Relaxed surfaces of ZnMo2O4 (C2/c)

Miller indices refer to the conventional cell with roughly a = 24.2 Å, b = 5.3 Å, c = 5.8 Å, beta = 108.8°. A slab's termination, or an adsorbate's site, needn't be the most stable one. Unless it was free, the lattice is the bulk crystal's, which may come from another functional.

A (100) slab (8 Mo, 16 O and 4 Zn atoms), relaxed in r2SCAN+U:
28
Lattice="5.2657 0 0 0 5.8451 0 0 0 24.1763" pbc="T T F"
O 0.754 0.573 7.354
Zn 0.76 2.466 7.435
O 4.512 3.496 7.354
Zn 4.505 5.388 7.435
O 2.083 2.455 8.89
O 3.183 5.377 8.89
Mo 1.378 0.488 9.377
Mo 3.888 3.411 9.377
O 4.95 1.687 10.086
O 0.315 4.609 10.086
Mo 1.309 2.904 10.866
Mo 3.957 5.827 10.866
O 2.144 0.956 11.365
O 3.122 3.879 11.365
O 4.777 0.021 12.811
O 0.489 2.943 12.811
Mo 1.324 0.995 13.31
Mo 3.942 3.918 13.31
O 2.948 2.213 14.09
O 2.318 5.135 14.09
Mo 4.011 0.488 14.799
Mo 1.255 3.411 14.799
O 0.55 1.445 15.286
O 4.716 4.367 15.286
Zn 1.872 1.434 16.741
Zn 3.393 4.356 16.741
O 3.387 0.404 16.822
O 1.879 3.326 16.822

A (11-1) slab (24 Mo, 48 O and 12 Zn atoms), relaxed in r2SCAN+U:
84
Lattice="7.8672 0 0 -3.2079 11.4638 0 0 0 24.9454" pbc="T T F"
O 4.897 3.452 7.351
O -0.113 4.775 7.403
O 3.216 0.752 7.538
O 1.394 7.462 7.523
O 4.182 8.7 7.516
Mo 6.843 2.917 7.758
Mo 2.956 2.756 7.867
Mo -0.508 6.696 7.934
Mo 3.296 6.84 7.933
Zn -0.312 10.507 8.029
O 6.553 0.854 8.134
Zn 3.404 10.327 8.079
O 0.988 2.401 8.488
O 2.769 4.848 8.515
O 5.344 6.308 8.535
O -0.754 8.806 8.595
Zn 4.768 0.806 8.884
O 1.61 10.302 8.901
Mo 4.763 4.413 9.23
Mo 0.837 4.408 9.263
Mo 5.19 8.343 9.319
Zn 0.326 0.84 9.406
Mo 1.193 8.35 9.436
O 3.954 2.432 9.644
O 6.71 3.662 9.7
O 4.862 10.371 9.671
O 0.306 6.392 9.817
O 3.184 7.646 9.846
O 1.469 3.753 11.195
O 4.309 5.054 11.235
O -0.174 1.072 11.299
O -2.08 7.775 11.348
O 0.7 9.008 11.405
Zn 4.301 10.581 11.531
Mo 3.451 3.084 11.601
Mo -0.556 3.074 11.682
Mo -0.158 7.042 11.792
Mo 3.804 7.017 11.777
Zn -0.078 10.634 12.073
O 3.039 1.127 12.164
O 5.393 2.625 12.43
O -0.715 5.117 12.458
O 1.85 6.569 12.488
O 3.609 9.062 12.516
O -1.904 10.56 12.781
Zn 1.212 1.052 12.872
Mo 1.293 4.644 13.153
Mo 5.198 4.67 13.169
Mo -2.316 8.603 13.345
Mo 1.69 8.612 13.264
Zn 4.7 1.106 13.415
O 0.435 2.678 13.54
O 3.215 3.912 13.597
O 1.309 10.614 13.646
O 4.693 6.633 13.71
O -0.334 7.934 13.751
O 5.818 4.041 15.1
O 0.829 5.294 15.129
O 2.293 8.025 15.246
O 4.139 1.315 15.275
O 5.049 9.255 15.302
Mo -0.058 3.336 15.509
Zn 0.809 10.847 15.539
Mo 3.813 3.344 15.626
Mo 0.298 7.279 15.683
Mo 4.239 7.274 15.715
O 7.392 1.385 16.044
Zn 4.234 10.88 16.061
O 1.889 2.881 16.351
O 3.658 5.379 16.41
O -1.634 6.839 16.431
O 0.147 9.286 16.458
O 2.449 10.833 16.812
Zn 1.447 1.179 16.917
Zn 5.598 1.36 16.867
Mo 5.707 4.847 17.012
Mo 1.643 4.991 17.012
Mo -1.822 8.93 17.08
Mo 2.159 8.77 17.188
O 4.82 2.987 17.429
O -0.259 4.225 17.422
O -2.081 10.934 17.408
O 1.249 6.911 17.543
O 4.105 8.235 17.595

A (30-1) slab (32 Mo, 64 O and 16 Zn atoms), relaxed in r2SCAN+U:
112
Lattice="5.2657 0 0 0 24.8749 0 0 0 25.8932" pbc="T T F"
Mo 1.462 8.121 7.932
Mo 1.17 20.559 7.932
O 0.815 6.293 8.01
O 1.818 18.73 8.01
O 3.353 8.071 8.3
O 4.546 20.509 8.3
O 0.434 9.613 8.584
O 2.199 22.051 8.584
Mo 3.916 0.341 8.661
O 3.132 11.038 8.73
Mo 3.983 12.778 8.661
O 4.766 23.476 8.73
Zn 4.307 6.571 8.936
Zn 3.592 19.009 8.936
O 2.023 0.325 9.046
Zn 1.131 4.704 9.048
O 0.61 12.762 9.046
Zn 1.502 17.141 9.048
O 4.893 1.893 9.244
O 3.006 14.33 9.244
O 2.137 3.278 9.543
O 0.495 15.715 9.543
O 4.6 4.918 9.805
O 3.299 17.356 9.805
Mo 3.991 9.429 9.858
Mo 1.37 10.996 9.878
Mo 3.908 21.866 9.858
Mo 1.263 23.434 9.878
Mo 1.282 1.647 10.572
Mo 3.893 3.151 10.606
Mo 1.351 14.084 10.572
Mo 4.006 15.589 10.606
O 4.618 7.612 10.716
O 3.28 20.049 10.716
O 2.188 9.328 10.992
O 0.445 21.766 10.992
O 4.969 10.775 11.235
O 2.93 23.213 11.235
O 2.181 12.273 11.401
O 0.451 24.711 11.401
Zn 1.091 7.853 11.577
Zn 1.541 20.29 11.577
Zn 4.346 5.886 11.662
Zn 3.552 18.324 11.662
O 3.096 1.499 11.752
O 4.803 13.937 11.752
O 0.361 2.979 11.956
O 2.272 15.416 11.956
O 3.228 4.423 12.211
O 4.671 16.861 12.211
O 0.848 6.103 12.457
Mo 3.986 12.158 12.52
O 1.785 18.54 12.457
Mo 3.913 24.595 12.52
Mo 1.427 10.603 12.605
Mo 1.206 23.041 12.605
Mo 3.986 2.717 13.348
Mo 1.427 4.271 13.262
Mo 3.912 15.154 13.348
Mo 1.206 16.709 13.262
O 0.848 8.772 13.41
O 1.785 21.209 13.41
O 3.227 10.452 13.656
O 4.671 22.889 13.656
O 0.36 11.896 13.912
O 2.272 24.334 13.912
O 4.803 0.938 14.116
O 3.096 13.375 14.116
Zn 4.346 8.988 14.206
Zn 3.552 21.426 14.206
Zn 1.091 7.022 14.291
Zn 1.541 19.459 14.291
O 2.182 2.601 14.467
O 0.451 15.039 14.467
O 4.969 4.099 14.632
O 2.929 16.537 14.632
O 2.188 5.546 14.876
O 0.445 17.984 14.876
O 4.618 7.263 15.152
O 3.28 19.701 15.152
Mo 1.351 0.791 15.296
Mo 3.893 11.723 15.261
Mo 1.282 13.228 15.296
Mo 4.006 24.161 15.261
Mo 1.37 3.878 15.99
Mo 3.991 5.446 16.01
Mo 1.262 16.316 15.99
Mo 3.907 17.883 16.01
O 4.599 9.956 16.062
O 3.299 22.394 16.062
O 2.137 11.597 16.325
O 0.496 24.034 16.325
O 3.007 0.544 16.624
O 4.892 12.982 16.624
O 0.61 2.112 16.822
Zn 1.13 10.171 16.82
O 2.023 14.55 16.822
Zn 1.503 22.609 16.82
Zn 4.307 8.303 16.932
Zn 3.592 20.741 16.932
O 3.133 3.836 17.137
O 4.766 16.273 17.137
Mo 3.984 2.096 17.207
Mo 3.915 14.534 17.207
O 0.434 5.262 17.283
O 2.198 17.699 17.283
O 3.353 6.803 17.568
O 4.545 19.24 17.568
Mo 1.463 6.754 17.935
O 0.815 8.582 17.858
Mo 1.17 19.192 17.935
O 1.818 21.02 17.858

A (40-1) slab (24 Mo, 48 O and 12 Zn atoms), relaxed in r2SCAN+U:
84
Lattice="5.2657 0 0 2.6329 13.8451 0 0 0 28.8817" pbc="T T F"
Zn 6.961 12.515 7.868
Mo 3.935 8.479 7.961
Mo 1.397 3.97 8.077
O 3.318 13.178 8.109
O 5.657 11.365 8.177
O 2.945 10.111 8.255
O 3.049 6.823 8.413
O 5.817 8.524 8.382
O 0.701 2.255 8.539
O 5.59 5.503 8.543
O 3.26 3.899 8.585
Mo 3.983 11.604 9.329
Zn 4.234 2.539 9.463
Zn 0.983 0.629 9.571
Mo 6.584 7.009 9.591
Mo 6.568 10.081 9.622
Mo 3.911 5.484 9.855
O 4.551 1.008 10.56
O 4.705 13.184 10.59
O 2.262 11.691 10.667
O 2.158 8.55 10.844
O 4.786 10.22 10.799
O 4.539 3.861 11.034
O 2.123 5.599 11.018
O 4.925 7.046 10.965
Mo 6.508 13.251 11.69
Zn 1.005 4.264 11.838
Mo 3.962 8.663 11.942
Mo 3.931 11.767 12.091
Zn 4.304 2.289 12.222
Mo 1.378 7.159 12.348
O 3.183 0.946 13.037
O 0.776 2.698 13.002
O 2.936 13.342 13.083
O 3.135 10.193 13.242
O 5.738 11.887 13.206
O 3.173 7.281 13.425
O 5.591 8.71 13.376
O 6.042 5.523 13.478
Mo 1.373 1.047 14.108
Zn 4.274 5.913 14.218
Mo 6.581 10.316 14.339
Mo 6.584 13.393 14.529
Zn 0.992 3.951 14.649
Mo 3.893 8.818 14.76
O 2.094 2.583 15.443
O 4.49 4.341 15.39
O 4.941 1.154 15.491
O 4.765 13.517 15.626
O 7.427 11.822 15.662
O 2.083 8.919 15.83
O 4.964 10.367 15.784
O 4.491 7.166 15.865
Mo 3.888 2.706 16.52
Zn 6.228 7.576 16.645
Mo 3.968 11.943 16.777
Mo 1.304 1.201 16.926
Zn 4.261 5.601 17.03
Mo 6.657 10.459 17.177
O 3.143 4.265 17.849
O 5.993 6.003 17.834
O 5.607 2.818 17.902
O 3.109 1.314 18.023
O 3.113 13.489 18.069
O 5.637 12.019 18.2
O 5.982 8.856 18.307
O 3.195 10.525 18.277
Mo 1.356 4.38 19.012
Mo 6.597 13.629 19.245
Mo 3.948 2.855 19.276
Zn 4.284 9.236 19.296
Zn 6.298 7.325 19.405
Mo 3.916 12.106 19.538
O 4.942 4.361 20.324
O 2.006 5.965 20.284
O 4.566 7.61 20.329
O 4.715 1.34 20.486
O 2.217 3.04 20.454
O 4.954 13.599 20.613
O 7.508 12.345 20.691
Mo 3.869 5.894 20.789
O 4.582 10.532 20.759
Mo 1.331 1.385 20.907
Zn 6.204 11.195 21

A (10-1) slab (32 Mo, 64 O and 16 Zn atoms), relaxed in r2SCAN+U:
112
Lattice="5.2657 0 0 0 22.9734 0 0 0 26.4278" pbc="T T F"
O 3.171 8.025 7.675
O 4.727 19.512 7.675
O 0.697 9.334 8.343
O 1.936 20.821 8.343
O 0.744 1.312 8.443
O 2.111 5.297 8.425
O 1.889 12.799 8.443
O 0.521 16.784 8.425
Mo 1.482 7.266 8.547
Zn 1.629 10.94 8.498
Mo 1.151 18.753 8.547
Zn 1.004 22.427 8.498
Mo 1.2 3.363 8.688
Mo 1.433 14.849 8.688
Mo 4.224 8.763 8.997
Mo 3.674 20.25 8.997
Zn 4.234 1.192 9.229
O 3.526 10.703 9.161
Zn 3.665 12.679 9.229
O 4.373 22.19 9.161
Mo 3.903 4.799 9.285
Mo 3.995 16.285 9.285
O 4.85 6.692 9.418
O 3.048 18.179 9.418
O 3.159 2.761 9.513
O 4.74 14.248 9.513
O 2.408 7.97 10.222
O 0.225 19.456 10.222
O 0.288 3.913 10.432
O 2.345 15.399 10.432
O 4.707 9.02 11.066
O 3.192 20.506 11.066
Zn 3.613 10.615 11.234
Zn 4.286 22.102 11.234
O 4.499 1.071 11.349
O 3.16 5.062 11.255
O 3.4 12.558 11.349
O 4.739 16.548 11.255
Mo 3.968 7.016 11.359
Mo 3.931 18.503 11.359
Mo 3.886 3.037 11.526
Mo 4.012 14.524 11.526
Mo 1.27 8.443 11.975
Mo 1.363 19.929 11.975
O 1.871 10.424 12.123
O 0.761 21.91 12.123
Zn 0.972 0.894 12.222
Mo 1.317 4.477 12.174
Zn 1.661 12.38 12.222
Mo 1.316 15.964 12.174
O 0.51 6.418 12.284
O 2.123 17.905 12.284
O 2.082 2.456 12.451
O 0.551 13.943 12.451
O 2.942 7.639 13.118
O 4.956 19.126 13.118
O 4.956 3.599 13.312
O 2.942 15.086 13.312
O 0.551 8.782 13.978
O 2.082 20.268 13.978
O 2.123 4.82 14.145
O 0.51 16.307 14.145
Zn 1.661 10.344 14.208
Zn 0.972 21.831 14.208
O 0.762 0.814 14.307
Mo 1.316 6.761 14.256
O 1.871 12.301 14.307
Mo 1.317 18.247 14.256
Mo 1.363 2.795 14.454
Mo 1.27 14.282 14.454
Mo 4.012 8.201 14.904
Mo 3.886 19.687 14.904
Mo 3.931 4.222 15.07
O 3.4 10.167 15.081
Mo 3.968 15.709 15.07
O 4.499 21.654 15.081
Zn 4.286 0.623 15.195
O 4.739 6.176 15.175
Zn 3.613 12.11 15.195
O 3.16 17.663 15.175
O 3.192 2.218 15.363
O 4.706 13.705 15.363
O 2.345 7.325 15.997
O 0.288 18.812 15.997
O 0.225 3.269 16.207
O 2.408 14.755 16.207
O 4.74 8.477 16.916
O 3.159 19.963 16.916
O 3.048 4.546 17.011
O 4.851 16.033 17.011
Mo 3.995 6.439 17.144
Mo 3.903 17.926 17.144
Zn 3.665 10.046 17.201
Zn 4.234 21.532 17.201
O 4.373 0.535 17.268
O 3.526 12.021 17.268
Mo 3.674 2.475 17.432
Mo 4.225 13.962 17.432
Mo 1.433 7.875 17.741
Mo 1.2 19.362 17.741
Zn 1.004 0.298 17.932
Mo 1.151 3.972 17.883
Zn 1.629 11.784 17.932
Mo 1.482 15.459 17.883
O 0.521 5.941 18.005
O 1.889 9.926 17.987
O 2.112 17.427 18.005
O 0.744 21.412 17.987
O 1.936 1.904 18.086
O 0.697 13.391 18.086
O 4.727 3.213 18.754
O 3.171 14.7 18.754

A (20-1) slab (16 Mo, 32 O and 8 Zn atoms), relaxed in r2SCAN+U with the first 22 atoms held:
56
Lattice="5.2657 0 0 2.6329 11.6093 0 0 0 26.4813" pbc="T T F"
O 4.774 8.794 11.353
Mo 1.373 5.349 11.474
Mo 3.957 6.888 11.72
O 0.77 3.387 11.816
O 2.318 10.174 11.851
Zn 0.99 1.473 12.227
O 4.718 11.503 12.407
O 3.181 5.004 12.496
Zn 4.276 3.425 12.676
O 4.496 1.511 13.087
O 5.58 6.333 13.052
Mo 3.942 9.62 13.183
Mo 6.525 11.159 13.429
O 3.124 7.713 13.55
O 5.757 9.284 14.235
Mo 3.892 5.839 14.355
Mo 6.574 7.377 14.601
O 4.496 3.877 14.698
O 2.947 10.664 14.732
Zn 4.276 1.963 15.108
O 3.181 0.384 15.288
O 2.085 5.494 15.377
O 5.625 5.267 7.665
O 3.115 6.629 7.9
Mo 4.018 8.367 8.064
O 5.91 8.22 8.433
Mo 3.933 4.753 8.714
Mo 6.65 6.305 8.79
O 4.404 2.81 9.003
O 3.026 9.714 8.976
Zn 4.125 1.017 9.525
O 5.826 11.05 9.609
O 2.083 4.439 9.665
Zn 0.947 2.883 9.761
O 4.974 5.888 10.133
O 0.728 1.003 10.218
Mo 6.622 9.206 10.229
O 2.127 7.206 10.623
Mo 4.036 10.684 10.57
Zn 0.977 3.92 15.568
O 5.007 6.721 15.934
O 0.735 2.023 16.026
Mo 6.596 10.099 16.047
Mo 1.344 0 16.397
O 2.226 8.214 16.382
O 4.835 9.82 17.105
Mo 1.542 6.369 17.21
Mo 4.237 7.9 17.399
O 6.097 4.456 17.631
O 7.544 11.159 17.613
Zn 1.025 2.592 17.997
O 1.969 0.97 18.243
O 3.295 6.09 18.205
Zn 4.235 4.516 18.286
Mo 3.865 0.872 18.54
O 4.476 2.696 18.865

A (110) slab (16 Mo, 32 O and 8 Zn atoms, net moment 4 μB), relaxed in r2SCAN+U with the first 23 atoms held:
56
Lattice="5.8451 0 0 -1.9457 11.744 0 0 0 25.1697" pbc="T T F"
O 2.942 6.165 10.681
Mo 0.478 2.638 10.775
Mo 2.9 4.09 11.042
O 1.449 8.583 11.296
O 2.45 1.98 11.353
Mo 0.999 6.473 11.606
Mo 3.422 7.926 11.874
O 0.958 4.398 11.968
O 5.373 1.734 12.422
O -0.702 7 12.748
Zn 1.362 9.885 12.718
O 3.88 4.178 12.926
O 3.43 9.731 12.909
Zn 3.514 11.686 13.133
Mo 3.4 2.073 13.229
O 2.22 6.859 13.361
O 1.446 11.741 13.372
Mo -0.022 3.497 13.623
Mo 3.922 5.886 14.157
O 1.679 2.524 14.42
O 0.508 9.386 14.409
Mo 0.499 7.31 14.551
Zn -1.561 9.441 14.648
O -0.479 3.035 7.362
O 3.508 11.101 7.483
Zn 5.578 1.247 7.876
Zn 1.726 11.027 7.884
O 3.889 5.429 7.987
O 3.312 1.272 8.235
Mo 3.472 3.299 8.186
O 2.19 7.935 8.285
Mo -0.062 4.71 8.585
Mo 3.644 7.113 8.961
O 0.458 10.523 9.134
Zn -1.558 10.545 9.152
O 1.675 3.727 9.307
Mo 0.394 8.384 9.326
O 0.42 0.827 9.718
O -0.094 6.39 9.803
Zn 2.412 0.694 9.855
O 4.615 3.6 9.897
O 4.284 8.791 10.117
O 0.059 5.189 14.859
O -1.556 11.401 14.923
O 4.614 2.384 15.018
Zn 0.625 11.213 15.106
O 4.366 7.633 15.374
O 2.957 4.912 15.734
Mo 0.55 1.491 15.841
Mo 2.861 2.893 16.093
O 2.434 0.834 16.414
O 1.373 7.027 16.424
O 0.982 3.303 16.928
Mo 0.589 5.249 16.855
Mo 3.249 6.404 17.078
O -0.806 5.575 17.921

A (31-2) slab (40 Mo, 80 O and 20 Zn atoms), relaxed in r2SCAN+U:
140
Lattice="11.9041 0 0 3.2847 11.5883 0 0 0 27.4973" pbc="T T F"
O 6.936 6.639 7.273
O 14.472 11.235 7.436
Zn 4.265 11.228 7.928
Mo 8.601 6.646 7.957
O 9.101 8.593 8.058
O 6.02 11.377 8.072
Mo 9.545 0.177 8.224
O 2.111 4.745 8.241
O 9.12 4.756 8.225
Mo 7.504 9.89 8.381
Zn 12.468 5.644 8.475
O 11.166 10.808 8.495
Mo 4.141 4.621 8.603
O 4.26 6.674 8.633
O 10.919 6.645 8.662
Mo 11.083 8.692 8.817
O 4.317 2.483 8.856
Mo 7.867 3.231 8.988
O 13.126 8.581 9.128
O 9.637 1.86 9.211
Zn 2.943 7.812 9.196
O 6.14 8.761 9.176
O 6.19 4.505 9.291
Mo 6.232 6.651 9.32
Mo 3.268 0.94 9.748
O 8.223 11.112 9.834
O 1.382 1.871 9.918
Zn 11.395 2.435 9.885
O 11.833 4.293 9.947
Zn 1.86 3.762 9.992
O 8.334 6.668 9.999
Mo 10.006 5.283 10.107
O 6.998 1.739 10.363
Mo 10.257 11.231 10.407
Mo 5.311 3.014 10.62
O 3.624 4.375 10.591
O 3.412 9.058 10.69
O 10.364 9.09 10.708
Zn 13.489 9.761 10.67
Mo 5.449 9.037 11.129
O 5.553 11.13 11.148
O 8.986 3.815 11.203
Mo 8.962 1.699 11.308
O 5.549 6.873 11.336
O 12.231 11.135 11.253
Zn 0.961 0.849 11.691
O 4.095 1.616 11.666
O 11.021 1.608 11.688
Mo 9.125 7.67 11.715
O 10.79 6.283 11.81
O 7.462 8.94 11.979
Mo 7.553 11.068 11.97
Mo 4.388 5.36 12.293
Zn 12.582 6.781 12.296
O 6.079 3.981 12.398
O 13.004 8.7 12.393
O 2.596 6.417 12.514
O 9.602 11.208 12.472
Zn 3.016 8.321 12.631
Mo 11.246 9.773 12.617
Mo 8.08 4.118 13.026
O 8.144 6.247 12.994
Mo 6.455 7.47 13.236
O 4.779 8.869 13.179
O 1.292 1.944 13.275
O 8.259 1.963 13.297
Zn 11.372 2.708 13.276
Mo 3.346 1.901 13.637
O 3.395 3.996 13.618
O 10.026 8.297 13.591
O 10.093 4.018 13.879
Mo 10.142 6.113 13.86
O 6.747 11.306 13.906
Zn 2.116 5.306 14.22
O 5.229 6.051 14.199
O 12.196 6.071 14.221
Mo 7.033 0.545 14.26
O 11.994 10.734 14.317
O 5.344 1.767 14.502
Mo 5.408 3.896 14.47
Mo 5.527 9.83 14.879
Zn 13.757 11.281 14.866
O 10.892 1.597 14.983
O 7.171 8.395 15.024
O 7.409 4.033 15.099
O 3.769 10.902 15.104
Zn 0.906 1.234 15.2
Mo 9.1 2.654 15.203
Mo 9.22 8.535 15.526
O 9.311 10.662 15.517
O 2.698 1.732 15.686
Mo 4.363 0.344 15.782
O 2.467 6.407 15.809
O 9.393 6.399 15.83
Zn 12.527 7.166 15.805
O 7.939 1.142 16.16
Mo 4.526 6.316 16.188
O 4.542 8.468 16.243
O 4.502 4.2 16.293
O 11.22 8.472 16.349
Mo 11.324 10.566 16.367
Zn 3.283 9.842 16.827
O 6.408 10.513 16.788
O 13.361 10.544 16.807
O 9.864 3.64 16.905
Mo 8.177 5 16.877
O 6.49 6.275 17.133
Mo 6.516 8.371 17.089
Mo 3.482 2.732 17.389
O 5.154 1.346 17.498
O 1.655 3.721 17.55
Zn 11.628 4.252 17.504
Zn 2.093 5.58 17.611
O 12.106 6.144 17.579
Mo 10.22 7.074 17.749
O 8.549 8.491 17.662
Mo 7.256 1.363 18.176
O 7.298 3.509 18.205
Zn 10.545 0.202 18.3
O 3.851 6.154 18.285
O 10.633 10.842 18.32
O 3.647 11.024 18.367
Mo 5.621 4.783 18.508
O 9.171 5.532 18.64
Mo 5.69 10.911 18.679
O 2.569 1.37 18.834
O 9.228 1.34 18.863
Mo 9.347 3.394 18.893
Zn 1.02 2.37 19.021
O 5.606 8.795 19.001
Mo 9.269 9.712 19.116
O 4.368 3.259 19.271
O 11.376 3.269 19.255
Mo 3.943 7.837 19.273
O 10.753 8.226 19.424
O 7.672 11.009 19.438
Mo 4.886 1.368 19.54
Zn 12.508 8.374 19.567
O 14.205 8.368 20.059
O 6.552 1.375 20.223

A (10-1) slab (32 Mo, 64 O and 16 Zn atoms), relaxed in r2SCAN+U:
112
Lattice="5.2657 0 0 0 22.9734 0 0 0 26.0278" pbc="T T F"
O 0.283 3.327 7.616
O 2.35 14.814 7.616
O 4.666 8.53 8.042
O 3.233 20.016 8.042
O 4.343 0.535 8.32
O 3.032 4.584 8.296
Mo 3.756 6.579 8.32
Zn 3.814 10.156 8.34
O 3.556 12.022 8.32
O 4.867 16.07 8.296
Mo 4.142 18.065 8.32
Zn 4.085 21.643 8.34
Mo 3.863 2.559 8.504
Mo 4.035 14.046 8.504
Mo 1.174 7.985 8.896
Mo 1.459 19.472 8.896
Zn 0.885 0.423 9.025
Mo 1.322 4.015 8.983
O 1.899 9.934 8.971
Zn 1.748 11.91 9.025
Mo 1.31 15.502 8.983
O 0.734 21.42 8.971
O 0.506 5.942 9.185
O 2.127 17.428 9.185
O 2.013 1.953 9.338
O 0.619 13.44 9.338
O 2.918 7.207 10.053
O 4.981 18.694 10.053
O 4.919 3.173 10.19
O 2.979 14.66 10.19
O 0.624 8.292 10.892
O 2.009 19.778 10.892
O 2.056 4.294 11.037
Zn 1.737 9.877 11.043
O 0.577 15.781 11.037
Zn 0.896 21.364 11.043
O 0.678 0.322 11.161
Mo 1.326 6.256 11.163
O 1.955 11.809 11.161
Mo 1.307 17.743 11.163
Mo 1.3 2.285 11.33
Mo 1.333 13.772 11.33
Mo 4.058 7.692 11.79
Mo 3.841 19.179 11.79
O 3.478 9.676 11.932
O 4.421 21.163 11.932
Zn 4.2 0.143 12.016
Mo 3.907 3.738 11.958
Zn 3.699 11.63 12.016
Mo 3.992 15.225 11.958
O 4.776 5.656 12.088
O 3.122 17.143 12.088
O 3.115 1.725 12.239
O 4.784 13.211 12.239
O 2.378 6.885 12.913
O 0.255 18.371 12.913
O 0.255 2.862 13.116
O 2.378 14.348 13.116
O 4.784 8.022 13.79
O 3.114 19.508 13.79
O 3.123 4.09 13.942
O 4.776 15.577 13.942
Zn 3.698 9.603 14.013
Zn 4.201 21.09 14.013
O 4.421 0.071 14.097
Mo 3.993 6.008 14.071
O 3.478 11.558 14.097
Mo 3.906 17.495 14.071
Mo 3.841 2.054 14.239
Mo 4.058 13.541 14.239
Mo 1.333 7.461 14.7
Mo 1.299 18.948 14.7
Mo 1.307 3.491 14.866
O 1.954 9.424 14.868
Mo 1.326 14.977 14.866
O 0.679 20.911 14.868
O 0.578 5.452 14.993
Zn 1.737 11.356 14.986
O 2.055 16.939 14.993
Zn 0.896 22.843 14.986
O 2.009 1.455 15.138
O 0.623 12.942 15.138
O 2.98 6.574 15.839
O 4.918 18.061 15.839
O 4.981 2.54 15.976
O 2.918 14.027 15.976
O 0.621 7.793 16.692
O 2.012 19.28 16.692
O 2.127 3.804 16.845
O 0.505 15.291 16.845
Mo 1.312 5.732 17.047
Zn 1.748 9.324 17.004
Mo 1.321 17.218 17.047
Zn 0.885 20.811 17.004
Mo 1.459 1.761 17.133
O 1.9 11.299 17.059
Mo 1.174 13.248 17.133
O 0.733 22.786 17.059
Mo 4.036 7.188 17.525
Mo 3.863 18.675 17.525
Mo 4.143 3.169 17.71
O 4.867 5.164 17.734
O 3.557 9.212 17.708
Zn 3.815 11.078 17.689
Mo 3.756 14.656 17.71
O 3.031 16.651 17.734
O 4.342 20.699 17.708
Zn 4.084 22.564 17.689
O 3.233 1.218 17.987
O 4.666 12.705 17.987
O 2.351 6.421 18.414
O 0.282 17.908 18.414

A (42-1) slab (40 Mo, 80 O and 20 Zn atoms), relaxed in r2SCAN+U:
140
Lattice="11.9041 0 0 0.7461 12.7996 0 0 0 26.0333" pbc="T T F"
Zn 11.549 9.47 7.288
Mo 9.599 7.8 7.698
Mo 5.475 12.262 7.911
O 3.831 1.142 8.182
O 1.406 9.305 8.165
O 2.795 6.975 8.257
Mo 3.448 8.893 8.334
O 8.534 9.329 8.32
O 6.74 2.609 8.372
O 5.414 8.125 8.382
Zn 10.876 0.283 8.472
Mo 4.696 3.079 8.531
O 2.695 3.744 8.525
O 9.275 3.718 8.462
O 10.979 6.628 8.496
O 1.491 12.752 8.478
O 9.054 0.57 8.598
Mo 7.336 4.618 8.567
O 5.328 5.039 8.606
O 4.096 11.015 8.623
O 11.195 11.029 8.571
O 7.215 12.11 8.623
Zn 0.963 7.26 8.681
Mo 9.186 11.31 8.659
O 8.08 6.566 8.784
Zn 10.64 4.739 9.298
Zn 1.129 10.872 9.264
Mo 2.485 0.099 9.513
Mo 8.363 2.183 9.52
Mo 4.448 6.666 9.538
Mo 7.098 8.313 9.542
Mo 2.443 3.748 10.322
O 0.398 4.162 10.321
O 3.552 8.571 10.374
O 7.533 3.986 10.525
O 1.757 1.775 10.56
O 4.44 2.865 10.552
O 0.564 7.391 10.649
Zn 10.604 7.572 10.554
O 6.349 10.011 10.619
O 8.99 11.228 10.704
O 2.324 11.365 10.73
Mo 6.992 12.074 10.733
O 9.898 2.16 10.752
Mo 4.308 10.509 10.776
O 3.127 5.558 10.946
Mo 8.136 6.035 10.923
O 6.133 6.878 10.855
O 8.81 8.076 10.946
O 4.933 12.583 10.903
O 7.066 1.2 11.048
Zn 11.806 2.327 11.007
O 10.16 5.629 11.084
Zn 11.975 5.498 11.72
Mo 2.322 7.477 11.725
Mo 6.149 3.015 11.809
Mo 3.425 1.499 11.913
Mo 8.025 9.726 11.987
Zn 10.267 11.647 12.104
Zn 9.524 2.336 12.639
O 2.504 3.314 12.625
O 1.61 9.155 12.794
Mo 2.24 11.217 12.818
O 7.177 11.582 12.817
O 12.109 11.612 12.767
O 5.403 4.698 12.887
O 4.245 10.333 12.878
O 11.464 2.152 12.971
O 8.01 5.937 13.017
O 1.357 6.049 13.016
Mo 6.01 6.791 12.956
Mo 3.356 5.194 13.077
O 3.964 7.288 13.147
O 9.807 9.834 13.061
O 2.189 0.403 13.216
Mo 7.127 0.768 13.215
O 5.122 1.653 13.155
O 7.757 2.831 13.239
O 9.161 0.374 13.266
O 6.863 8.672 13.408
Zn 11.747 9.649 13.394
Zn 11.004 0.338 13.929
Mo 1.341 2.259 14.046
Mo 5.941 10.487 14.12
Mo 3.217 8.971 14.224
Mo 7.045 4.509 14.308
Zn 9.295 6.488 14.313
O 11.11 6.355 14.95
Zn 9.465 9.658 15.026
O 2.3 10.786 14.985
O 0.557 3.909 15.086
Mo 1.23 5.951 15.111
O 6.24 6.428 15.087
O 5.179 12.202 15.13
O 3.233 5.108 15.178
O 7.043 0.62 15.303
O 0.377 0.757 15.329
Mo 5.058 1.476 15.257
O 11.373 9.826 15.281
Mo 3.121 12.711 15.3
O 3.017 1.974 15.414
O 8.802 4.595 15.385
Zn 10.667 4.412 15.478
O 1.834 8 15.507
O 4.927 9.12 15.481
O 7.609 10.211 15.473
O 5.815 3.414 15.659
O 8.969 7.824 15.712
Mo 6.923 8.238 15.711
Mo 2.269 3.673 16.491
Mo 4.919 5.319 16.495
Mo 1.004 9.803 16.513
Mo 6.881 11.887 16.52
Zn 10.63 7.246 16.736
Zn 8.237 1.114 16.769
O 1.286 5.42 17.249
Mo 0.18 0.675 17.374
O 5.27 0.971 17.41
Zn 8.404 4.726 17.353
O 4.039 6.946 17.427
O 12.217 11.416 17.435
O 2.898 12.675 17.41
O 10.076 0.957 17.459
O 10.29 5.358 17.539
Mo 2.03 7.368 17.465
O 6.671 8.242 17.508
Mo 4.671 8.907 17.502
O 11.996 8.268 17.571
Zn 10.395 11.702 17.56
O 8.621 12.033 17.555
O 0.833 2.657 17.712
Mo 5.918 3.092 17.699
O 3.952 3.861 17.651
O 2.626 9.377 17.661
O 6.571 5.01 17.775
O 7.96 2.679 17.869
O 5.535 10.844 17.85
Mo 4.637 12.524 18.123
Mo 11.671 4.185 18.335
Zn 9.721 2.515 18.745
